Relaxed crystal structures

Be2Ge2As3P (C2), relaxed in r2SCAN:
{"group": "C2", "cell": {"a": 11.984, "b": 5.35, "c": 5.342, "beta": 116.46}, "sites": [["Be", "4c", 0.1216, 0, 0.8631], ["Ge", "4c", 0.1235, 0.4864, 0.379], ["As", "2a", 0, 0.7696, 0], ["As", "4c", 0.2501, 0.2428, 0.2199], ["P", "2b", 0, 0.2189, 0.5]]}
